Relaxed crystal structures

Si16BC14N (I-42m), relaxed in r2SCAN:
{"group": "I-42m", "cell": {"a": 8.728, "c": 8.744}, "sites": [["B", "2a", 0, 0, 0], ["N", "2b", 0, 0, 0.5], ["C", "4c", 0, 0.5, 0], ["C", "8i", 0.2534, 0.2534, -0.0002], ["C", "16j", 0.2509, 0.0007, 0.2533], ["Si", "8i", 0.1265, 0.1265, 0.1264], ["Si", "8i", 0.1261, 0.1261, 0.6267], ["Si", "16j", 0.1244, 0.6252, 0.1245]]}

Si8BC6N (P-42m), relaxed in r2SCAN:
{"group": "P-42m", "cell": {"a": 4.369, "c": 8.775}, "sites": [["B", "1a", 0, 0, 0], ["N", "1d", 0.5, 0.5, 0], ["C", "1c", 0, 0, 0.5], ["C", "1b", 0.5, 0.5, 0.5], ["C", "4m", 0, 0.5, 0.2524], ["Si", "4n", 0.2503, 0.2503, 0.1278], ["Si", "4n", 0.2479, 0.2479, 0.6238]]}

Si5As3H (P-3m1), relaxed in r2SCAN:
{"group": "P-3m1", "cell": {"a": 7.454, "c": 8.357}, "sites": [["Si", "2c", 0, 0, 0.1395], ["Si", "6i", 0.4979, 0.5021, 0.1398], ["Si", "2d", "2/3", "1/3", 0.2375], ["As", "6i", 0.1666, 0.8334, 0.2659], ["H", "2d", "2/3", "1/3", 0.4159]]}

Si8BC6N (Pmn21), relaxed in r2SCAN:
{"group": "Pmn2_1", "cell": {"a": 6.168, "b": 10.723, "c": 5.07}, "sites": [["B", "2a", 0, 0.0805, 0.377], ["N", "2a", 0, 0.9118, 0.8751], ["C", "4b", 0.2537, 0.3348, 0.377], ["C", "2a", 0, 0.5821, 0.377], ["C", "2a", 0, 0.4163, 0.8775], ["C", "4b", 0.2478, 0.8308, 0.3763], ["Si", "2a", 0, 0.0833, -0.0061], ["Si", "2a", 0, 0.9126, 0.5017], ["Si", "4b", 0.2499, 0.3346, 0.0019], ["Si", "2a", 0, 0.5812, 0.0016], ["Si", "2a", 0, 0.4158, 0.5022], ["Si", "4b", 0.2493, 0.8308, 0.0025]]}

BeSi16C13N2 (Pm), relaxed in r2SCAN:
{"group": "Pm", "cell": {"a": 10.734, "b": 6.172, "c": 5.074, "beta": 89.96}, "sites": [["Be", "1a", 0.0802, 0, 0.3735], ["N", "1b", 0.0833, 0.5, 0.3741], ["C", "2c", 0.3374, 0.2562, 0.3763], ["C", "1a", 0.5829, 0, 0.377], ["C", "1b", 0.5834, 0.5, 0.377], ["C", "2c", 0.8295, 0.2541, 0.3771], ["N", "1a", 0.9054, 0, 0.8739], ["C", "1b", 0.9195, 0.5, 0.8778], ["C", "2c", 0.6672, 0.2495, 0.8764], ["C", "1a", 0.4161, 0, 0.8768], ["C", "1b", 0.4184, 0.5, 0.8761], ["C", "2c", 0.1683, 0.2581, 0.8742], ["Si", "1a", 0.0843, 0, 0.9833], ["Si", "1b", 0.0869, 0.5, 0.0037], ["Si", "2c", 0.3339, 0.2518, 0.0029], ["Si", "1a", 0.5819, 0, 0.0013], ["Si", "1b", 0.583, 0.5, 0.0031], ["Si", "2c", 0.831, 0.2499, 0.004], ["Si", "1a", 0.9108, 0, 0.5006], ["Si", "1b", 0.9183, 0.5, 0.4984], ["Si", "2c", 0.6645, 0.2521, 0.5], ["Si", "1a", 0.4149, 0, 0.5005], ["Si", "1b", 0.4196, 0.5, 0.5013], ["Si", "2c", 0.1707, 0.2521, 0.5011]]}

Si8BC6N (P21/m), relaxed in r2SCAN:
{"group": "P2_1/m", "cell": {"a": 5.343, "b": 3.096, "c": 20.479, "beta": 89.79}, "sites": [["B", "2e", 0.2477, 0.25, 0.0321], ["N", "2e", 0.2498, 0.25, 0.952], ["Si", "2e", 0.5819, 0.25, 0.0728], ["Si", "2e", 0.9159, 0.25, 0.9286], ["C", "2e", 0.5886, 0.25, 0.1644], ["C", "2e", 0.9118, 0.25, 0.8357], ["Si", "2e", 0.2529, 0.25, 0.1949], ["Si", "2e", 0.2449, 0.25, 0.8046], ["C", "2e", 0.253, 0.25, 0.2874], ["C", "2e", 0.2471, 0.25, 0.7124], ["Si", "2e", 0.5859, 0.25, 0.3183], ["Si", "2e", 0.9136, 0.25, 0.6817], ["C", "2e", 0.5851, 0.25, 0.4108], ["C", "2e", 0.9148, 0.25, 0.5892], ["Si", "2e", 0.251, 0.25, 0.4419], ["Si", "2e", 0.2489, 0.25, 0.5581]]}

SiC (P-3m1), relaxed in r2SCAN:
{"group": "P-3m1", "cell": {"a": 3.078, "c": 20.466}, "sites": [["Si", "2c", 0, 0, 0.0581], ["Si", "2c", 0, 0, 0.3053], ["Si", "2d", "1/3", "2/3", 0.1819], ["Si", "2d", "1/3", "2/3", 0.4285], ["C", "2c", 0, 0, 0.2129], ["C", "2c", 0, 0, 0.4603], ["C", "2d", "1/3", "2/3", 0.0894], ["C", "2d", "1/3", "2/3", 0.3362]]}

Si30BC28N (P3), relaxed in r2SCAN:
{"group": "P3", "cell": {"a": 5.337, "c": 25.216}, "sites": [["Si", "1a", 0, 0, 0], ["Si", "1b", "1/3", "2/3", 0.999], ["Si", "1c", "2/3", "1/3", 0.9993], ["C", "1a", 0, 0, 0.0751], ["B", "1b", "1/3", "2/3", 0.0749], ["N", "1c", "2/3", "1/3", 0.0753], ["Si", "3d", 0.3319, 0.0029, 0.1009], ["C", "3d", 0.3354, 0.0063, 0.176], ["Si", "1a", 0, 0, 0.201], ["Si", "1b", "1/3", "2/3", 0.1994], ["Si", "1c", "2/3", "1/3", 0.2017], ["C", "1a", 0, 0, 0.2758], ["C", "1b", "1/3", "2/3", 0.2749], ["C", "1c", "2/3", "1/3", 0.2762], ["Si", "3d", 0.6662, -0.0007, 0.3004], ["C", "3d", 0.6664, -0.0004, 0.3753], ["Si", "3d", 0.3334, 0.0001, 0.4003], ["C", "3d", 0.3334, 0.0001, 0.4755], ["Si", "3d", 0.6667, 0, 0.5002], ["C", "3d", 0.6666, 0, 0.5751], ["Si", "1a", 0, 0, 0.6001], ["Si", "1b", "1/3", "2/3", 0.6001], ["Si", "1c", "2/3", "1/3", 0.6001], ["C", "1a", 0, 0, 0.6752], ["C", "1b", "1/3", "2/3", 0.6753], ["C", "1c", "2/3", "1/3", 0.6752], ["Si", "3d", 0.6667, 0.0001, 0.7], ["C", "3d", 0.6668, 0.0002, 0.7749], ["Si", "3d", 0.3332, -0.0005, 0.7999], ["C", "3d", 0.333, -0.001, 0.875], ["Si", "3d", 0.6679, 0.0019, 0.8998], ["C", "3d", 0.6694, 0.004, 0.9747]]}

Si36B2C33O (P31m), relaxed in r2SCAN:
{"group": "P31m", "cell": {"a": 5.339, "c": 30.551}, "sites": [["Si", "1a", 0, 0, 0.997], ["Si", "2b", "1/3", "2/3", 1.008], ["O", "1a", 0, 0, 0.0803], ["B", "2b", "1/3", "2/3", 0.0718], ["Si", "3c", 0.3359, 0, 0.0965], ["C", "3c", 0.3305, 0, 0.1587], ["Si", "1a", 0, 0, 0.1796], ["Si", "2b", "1/3", "2/3", 0.1787], ["C", "1a", 0, 0, 0.2416], ["C", "2b", "1/3", "2/3", 0.2411], ["Si", "3c", 0.3338, 0, 0.2616], ["C", "3c", 0.3335, 0, 0.3239], ["Si", "1a", 0, 0, 0.3441], ["Si", "2b", "1/3", "2/3", 0.3442], ["C", "1a", 0, 0, 0.4064], ["C", "2b", "1/3", "2/3", 0.4064], ["Si", "3c", 0.3333, 0, 0.4267], ["C", "3c", 0.3333, 0, 0.489], ["Si", "1a", 0, 0, 0.5093], ["Si", "2b", "1/3", "2/3", 0.5093], ["C", "1a", 0, 0, 0.5716], ["C", "2b", "1/3", "2/3", 0.5716], ["Si", "3c", 0.3333, 0, 0.5919], ["C", "3c", 0.3333, 0, 0.6541], ["Si", "1a", 0, 0, 0.6744], ["Si", "2b", "1/3", "2/3", 0.6744], ["C", "1a", 0, 0, 0.7367], ["C", "2b", "1/3", "2/3", 0.7367], ["Si", "3c", 0.3334, 0, 0.757], ["C", "3c", 0.3334, 0, 0.8193], ["Si", "1a", 0, 0, 0.8396], ["Si", "2b", "1/3", "2/3", 0.8396], ["C", "1a", 0, 0, 0.9019], ["C", "2b", "1/3", "2/3", 0.9019], ["Si", "3c", 0.3348, 0, 0.9222], ["C", "3c", 0.3345, 0, 0.9847]]}

Si5P3H (R3m), relaxed in r2SCAN:
{"group": "R3m", "cell": {"a": 7.202, "c": 24.813}, "sites": [["Si", "3a", 0, 0, 0.0473], ["Si", "3a", 0, 0, 0.9514], ["Si", "9b", 0.4931, 0.5069, 0.0467], ["Si", "9b", 0.4931, 0.5069, 0.9516], ["Si", "3a", 0, 0, 0.7457], ["Si", "3a", 0, 0, 0.5859], ["P", "9b", 0.1669, 0.8331, 0.0869], ["P", "9b", 0.1667, 0.8333, 0.9115], ["H", "3a", 0, 0, 0.8057], ["H", "3a", 0, 0, 0.5259]]}

Si2HCl (P3m1), relaxed in r2SCAN:
{"group": "P3m1", "cell": {"a": 3.884, "c": 6.599}, "sites": [["Si", "1b", "1/3", "2/3", 0.0555], ["Si", "1c", "2/3", "1/3", 0.946], ["Cl", "1b", "1/3", "2/3", 0.3701], ["H", "1c", "2/3", "1/3", 0.72]]}
